Relaxed structures from a DFT study of H2S adsorbed on bare Ge(111), with adatoms and rest atoms (2×2)

They can include metastable forms and reference structures, such as a clean host or a free molecule. Learned potentials proposed many of the starting structures, and made any amorphous part.

A slab (Ge75H14S), relaxed in r2SCAN+rVV10 with the first 36 atoms held:
90
Lattice="13.8561 0 0 -6.928 11.9997 0 0 0 27" pbc="T T F"
H 0.021 0.011 5.003
H 6.934 0.01 5
H 3.463 1.998 5.003
H 10.391 2.024 5.003
H 0.006 4.01 5
H 6.949 4.011 5.003
H 3.463 6.024 5.003
H 10.391 5.998 5.003
H 0.021 8.011 5.003
H 6.934 8.01 5
H -3.465 10.024 5.003
H 3.463 9.998 5.003
Ge 0 0 6.544
Ge 6.928 0 6.544
Ge 3.464 2 6.544
Ge 10.392 2 6.544
Ge 0 4 6.544
Ge 6.928 4 6.544
Ge -3.464 6 6.544
Ge 3.464 6 6.544
Ge 0 8 6.544
Ge 6.928 8 6.544
Ge -3.464 10 6.544
Ge 3.464 10 6.544
Ge 4.619 0 7.36
Ge 11.547 0 7.36
Ge 1.155 2 7.36
Ge 8.083 2 7.36
Ge -2.309 4 7.36
Ge 4.619 4 7.36
Ge 1.155 6 7.36
Ge 8.083 6 7.36
Ge -2.309 8 7.36
Ge 4.619 8 7.36
Ge -5.773 10 7.36
Ge 1.155 10 7.36
Ge 4.699 0.006 9.796
Ge 11.551 0.007 9.836
Ge 8.044 1.936 9.794
Ge 1.119 2.074 9.794
Ge -2.227 4.006 9.794
Ge 4.623 4.006 9.84
Ge 1.117 5.935 9.795
Ge 8.048 6.073 9.796
Ge -2.306 8.006 9.84
Ge 4.701 8.004 9.794
Ge 8.046 9.934 9.794
Ge 1.118 10.073 9.794
Ge 2.309 0.002 10.239
Ge 9.24 4 10.238
Ge 2.311 8.003 10.235
Ge 9.257 0.004 10.723
Ge 5.767 2.019 10.733
Ge 12.697 1.992 10.728
Ge 2.33 4.004 10.732
Ge -1.161 6.02 10.731
Ge 5.769 5.99 10.732
Ge -4.599 8.003 10.733
Ge -1.161 9.991 10.732
Ge 5.767 10.019 10.724
Ge 2.324 0.021 12.622
Ge 9.248 4.024 12.622
Ge 2.321 8.018 12.619
Ge 9.081 0.016 13.22
Ge 5.868 1.87 13.236
Ge -1.067 2.152 13.227
Ge 2.147 4.013 13.233
Ge -1.062 5.865 13.233
Ge 5.861 6.154 13.235
Ge 9.077 8.016 13.236
Ge 5.866 9.872 13.221
Ge -1.064 10.152 13.235
Ge 0.104 0.012 13.766
Ge 3.421 1.925 13.775
Ge 10.351 2.096 13.764
Ge 7.04 4.012 13.772
Ge 10.349 5.926 13.775
Ge 3.416 6.1 13.768
Ge 0.112 8.008 13.768
Ge 3.425 9.931 13.762
Ge -3.51 10.103 13.771
Ge 6.943 0.009 14.48
Ge 0.002 4.003 14.486
Ge 6.928 8.016 14.481
Ge 2.305 0.01 15.203
Ge 9.248 4.001 15.203
Ge 2.317 8.013 15.199
S 11.572 0.089 16.635
H 5.011 10.801 16.749
H 3.339 11.776 16.721

A slab (Ge75H14S), relaxed in r2SCAN+rVV10 with the first 36 atoms held:
90
Lattice="13.8561 0 0 -6.928 11.9997 0 0 0 27" pbc="T T F"
H 0.021 0.011 5.003
H 6.934 0.01 5
H 3.463 1.998 5.003
H 10.391 2.024 5.003
H 0.006 4.01 5
H 6.949 4.011 5.003
H 3.463 6.024 5.003
H 10.391 5.998 5.003
H 0.021 8.011 5.003
H 6.934 8.01 5
H -3.465 10.024 5.003
H 3.463 9.998 5.003
Ge 0 0 6.544
Ge 6.928 0 6.544
Ge 3.464 2 6.544
Ge 10.392 2 6.544
Ge 0 4 6.544
Ge 6.928 4 6.544
Ge -3.464 6 6.544
Ge 3.464 6 6.544
Ge 0 8 6.544
Ge 6.928 8 6.544
Ge -3.464 10 6.544
Ge 3.464 10 6.544
Ge 4.619 0 7.36
Ge 11.547 0 7.36
Ge 1.155 2 7.36
Ge 8.083 2 7.36
Ge -2.309 4 7.36
Ge 4.619 4 7.36
Ge 1.155 6 7.36
Ge 8.083 6 7.36
Ge -2.309 8 7.36
Ge 4.619 8 7.36
Ge -5.773 10 7.36
Ge 1.155 10 7.36
Ge 4.648 0.016 9.81
Ge 8.014 1.933 9.814
Ge 1.157 2.009 9.792
Ge -2.239 4.017 9.778
Ge 4.656 4.006 9.82
Ge 1.116 5.953 9.777
Ge 8.036 6.058 9.783
Ge -2.288 7.99 9.846
Ge 4.716 8.035 9.814
Ge 8.064 9.992 9.805
Ge 1.118 10.075 9.797
Ge 4.605 11.98 9.817
Ge 9.231 3.993 10.232
Ge 2.319 8.008 10.237
Ge -4.602 11.985 10.526
Ge 12.678 1.985 10.58
Ge 2.344 4.018 10.58
Ge -4.609 7.997 10.64
Ge 9.249 0.008 10.738
Ge 5.767 6.005 10.739
Ge -1.164 10.002 10.708
Ge 5.733 2.012 10.791
Ge -1.142 5.99 10.769
Ge 5.792 10.048 10.782
Ge 9.216 3.99 12.621
Ge 2.35 8.045 12.626
Ge 2.274 0.08 12.931
Ge -1.149 2.023 13.012
Ge 2.32 4.023 13.01
Ge 9.094 7.912 13.102
Ge -1.017 10.104 13.211
Ge 9.047 0.003 13.252
Ge 5.748 1.904 13.333
Ge -1.051 5.852 13.321
Ge 5.889 6.161 13.26
Ge 5.881 9.998 13.321
Ge -3.475 9.977 13.56
Ge 10.328 2.087 13.731
Ge 3.438 6.12 13.736
Ge 7.035 4.001 13.793
Ge 10.346 5.867 13.806
Ge 0.158 7.984 13.82
Ge 3.423 9.933 13.795
Ge 0.079 0.171 14.054
Ge 3.294 2.026 14.058
Ge 0.145 3.784 14.08
Ge 6.99 8.058 14.429
Ge 6.889 0.006 14.495
Ge 9.248 3.98 15.218
Ge 2.342 7.99 15.225
Ge 1.187 1.985 15.827
H -5.075 9.256 15.87
S -3.945 10.03 16.04
H -4.669 11.177 16.025

A slab (Ge75H14S), relaxed in r2SCAN+rVV10 with the first 36 atoms held:
90
Lattice="13.8561 0 0 -6.928 11.9997 0 0 0 27" pbc="T T F"
H 0.021 0.011 5.003
H 6.934 0.01 5
H 3.463 1.998 5.003
H 10.391 2.024 5.003
H 0.006 4.01 5
H 6.949 4.011 5.003
H 3.463 6.024 5.003
H 10.391 5.998 5.003
H 0.021 8.011 5.003
H 6.934 8.01 5
H -3.465 10.024 5.003
H 3.463 9.998 5.003
Ge 0 0 6.544
Ge 6.928 0 6.544
Ge 3.464 2 6.544
Ge 10.392 2 6.544
Ge 0 4 6.544
Ge 6.928 4 6.544
Ge -3.464 6 6.544
Ge 3.464 6 6.544
Ge 0 8 6.544
Ge 6.928 8 6.544
Ge -3.464 10 6.544
Ge 3.464 10 6.544
Ge 4.619 0 7.36
Ge 11.547 0 7.36
Ge 1.155 2 7.36
Ge 8.083 2 7.36
Ge -2.309 4 7.36
Ge 4.619 4 7.36
Ge 1.155 6 7.36
Ge 8.083 6 7.36
Ge -2.309 8 7.36
Ge 4.619 8 7.36
Ge -5.773 10 7.36
Ge 1.155 10 7.36
Ge 4.701 0.006 9.794
Ge 11.551 0.006 9.84
Ge 8.045 1.935 9.795
Ge 1.12 2.072 9.796
Ge -2.227 4.004 9.794
Ge 4.622 4.006 9.84
Ge 1.118 5.934 9.794
Ge 8.046 6.073 9.794
Ge -2.305 8.007 9.836
Ge 4.699 8.006 9.796
Ge 8.044 9.935 9.794
Ge 1.119 10.074 9.794
Ge 2.312 0 10.238
Ge 9.239 4.003 10.235
Ge 2.309 8.002 10.238
Ge 9.258 0.004 10.732
Ge 5.767 2.019 10.731
Ge 12.697 1.99 10.732
Ge 2.329 4.003 10.733
Ge -1.161 6.019 10.724
Ge 5.767 5.991 10.732
Ge -4.599 8.004 10.724
Ge -1.159 9.992 10.728
Ge 5.767 10.018 10.733
Ge 2.321 0.024 12.622
Ge 9.248 4.018 12.619
Ge 2.324 8.021 12.622
Ge 9.075 0.013 13.233
Ge 5.866 1.865 13.233
Ge -1.068 2.154 13.235
Ge 2.149 4.016 13.236
Ge -1.063 5.872 13.22
Ge 5.863 6.152 13.235
Ge 9.081 8.015 13.22
Ge 5.868 9.869 13.236
Ge -1.067 10.152 13.227
Ge 0.112 0.012 13.771
Ge 3.421 1.926 13.775
Ge 10.343 2.1 13.768
Ge 7.039 4.008 13.768
Ge 10.352 5.931 13.761
Ge 3.418 6.103 13.771
Ge 0.104 8.011 13.765
Ge 3.421 9.925 13.775
Ge -3.506 10.095 13.765
Ge 6.93 0.004 14.486
Ge 0 4.016 14.48
Ge 6.942 8.008 14.48
Ge 2.32 0.002 15.203
Ge 9.245 4.013 15.199
Ge 2.305 8.01 15.203
S -2.265 8.072 16.633
H -1.893 6.783 16.725
H -3.568 7.754 16.728

A slab (Ge75H14S), relaxed in r2SCAN+rVV10 with the first 36 atoms held:
90
Lattice="13.8561 0 0 -6.928 11.9997 0 0 0 27" pbc="T T F"
H 0.021 0.011 5.003
H 6.934 0.01 5
H 3.463 1.998 5.003
H 10.391 2.024 5.003
H 0.006 4.01 5
H 6.949 4.011 5.003
H 3.463 6.024 5.003
H 10.391 5.998 5.003
H 0.021 8.011 5.003
H 6.934 8.01 5
H -3.465 10.024 5.003
H 3.463 9.998 5.003
Ge 0 0 6.544
Ge 6.928 0 6.544
Ge 3.464 2 6.544
Ge 10.392 2 6.544
Ge 0 4 6.544
Ge 6.928 4 6.544
Ge -3.464 6 6.544
Ge 3.464 6 6.544
Ge 0 8 6.544
Ge 6.928 8 6.544
Ge -3.464 10 6.544
Ge 3.464 10 6.544
Ge 4.619 0 7.36
Ge 11.547 0 7.36
Ge 1.155 2 7.36
Ge 8.083 2 7.36
Ge -2.309 4 7.36
Ge 4.619 4 7.36
Ge 1.155 6 7.36
Ge 8.083 6 7.36
Ge -2.309 8 7.36
Ge 4.619 8 7.36
Ge -5.773 10 7.36
Ge 1.155 10 7.36
Ge 4.651 0.005 9.811
Ge 8.018 1.934 9.812
Ge 1.164 1.997 9.793
Ge -2.243 4.024 9.776
Ge 4.655 4.005 9.818
Ge 1.107 5.96 9.774
Ge 8.045 6.075 9.79
Ge -2.305 8.002 9.846
Ge 4.715 8.028 9.811
Ge 8.07 9.978 9.811
Ge 1.118 10.076 9.79
Ge 4.607 11.977 9.819
Ge 9.228 4 10.23
Ge 2.319 8.012 10.23
Ge -4.601 11.976 10.536
Ge 12.686 1.99 10.565
Ge 2.335 4.015 10.559
Ge 9.25 0.007 10.733
Ge 5.769 5.998 10.731
Ge -4.611 7.999 10.704
Ge -1.15 9.997 10.704
Ge 5.733 2.007 10.781
Ge -1.153 6.003 10.76
Ge 5.794 10.041 10.78
Ge 9.206 3.997 12.618
Ge 2.35 8.041 12.617
Ge -4.596 11.978 12.944
Ge 12.671 2.043 12.992
Ge 2.298 4.06 12.983
Ge 9.04 0.002 13.242
Ge 5.885 6.176 13.24
Ge 9.112 7.98 13.18
Ge -1.062 10.104 13.18
Ge 5.818 1.891 13.326
Ge -1.087 5.903 13.308
Ge 5.859 9.914 13.325
Ge 10.304 2.09 13.739
Ge 3.441 6.129 13.733
Ge 7.031 4.018 13.787
Ge 10.319 5.886 13.8
Ge 0.15 8.012 13.796
Ge 3.408 9.929 13.793
Ge -3.437 9.964 13.825
Ge 0.055 0.126 13.89
Ge 3.335 2.026 13.885
Ge 0.106 3.829 14.021
Ge 6.986 8.016 14.49
Ge -0.035 11.962 14.491
Ge 9.248 3.994 15.214
Ge 2.32 7.989 15.213
H -3.51 10.093 15.362
Ge 1.258 1.897 15.46
S 1.515 1.826 17.686
H 0.221 1.539 17.915
